Relaxed surfaces of Hf2Mo2C3 (C2/m)

Miller indices refer to the conventional cell with roughly a = 10.8 Å, b = 3.2 Å, c = 5.4 Å, beta = 106.0°. A slab's termination, or an adsorbate's site, needn't be the most stable one. Unless it was free, the lattice is the bulk crystal's, which may come from another functional.

A (31-1) slab with O added as an adsorbate (C12Hf8Mo8O), relaxed in RPBE with the first 14 atoms held:
29
Lattice="6.3484 0 0 2.6425 6.2141 0 0 0 22.3304" pbc="T T F"
C 0.037 0.005 6.347
C 2.882 3.062 6.391
C 6.104 3.133 6.358
Hf 4.579 1.469 6.504
Mo 1.232 1.713 6.504
Hf 4.441 4.698 6.513
Mo 7.751 4.533 6.702
Mo 6.023 3.168 8.571
C 4.728 1.511 8.735
C 4.465 4.622 8.739
Hf 0.214 0.057 8.784
Hf 2.919 2.966 8.805
C 7.647 4.608 8.773
Mo 6.065 6.075 8.944
Mo 4.406 4.703 10.836
Hf 4.94 1.563 11.029
C 3.158 3.034 11.124
Hf 7.653 4.468 11.069
C 6.048 6.105 11.112
C 2.857 6.169 11.054
Mo 1.884 1.359 11.314
Mo 0.105 0.05 13.133
C 5.027 1.401 13.385
Mo 6.687 2.894 13.444
Hf 3.432 3.086 13.392
Hf 6.015 5.92 13.372
C 1.797 1.395 13.538
C 7.956 4.544 13.466
O 5.1 4.182 14.248

A (31-1) slab with O added as an adsorbate (C12Hf8Mo8O), relaxed in RPBE with the first 14 atoms held:
29
Lattice="6.3484 0 0 2.6425 6.2141 0 0 0 22.3304" pbc="T T F"
C 0.037 0.005 6.347
C 2.882 3.062 6.391
C 6.104 3.133 6.358
Hf 4.579 1.469 6.504
Mo 1.232 1.713 6.504
Hf 4.441 4.698 6.513
Mo 7.751 4.533 6.702
Mo 6.023 3.168 8.571
C 4.728 1.511 8.735
C 4.465 4.622 8.739
Hf 0.214 0.057 8.784
Hf 2.919 2.966 8.805
C 7.647 4.608 8.773
Mo 6.065 6.075 8.944
Mo 4.408 4.696 10.825
Hf 4.94 1.559 11.046
C 3.146 3.039 11.115
Hf 7.642 4.48 11.054
C 2.851 6.149 11.075
C 6.043 6.11 11.112
Mo 1.859 1.365 11.284
Mo 2.823 6.161 13.171
Mo 6.702 2.753 13.378
Hf 3.375 3.128 13.367
C 7.79 4.491 13.448
Hf 6.019 5.997 13.351
C 1.808 1.435 13.48
C 5.034 1.442 13.458
O 4.405 4.794 14.137
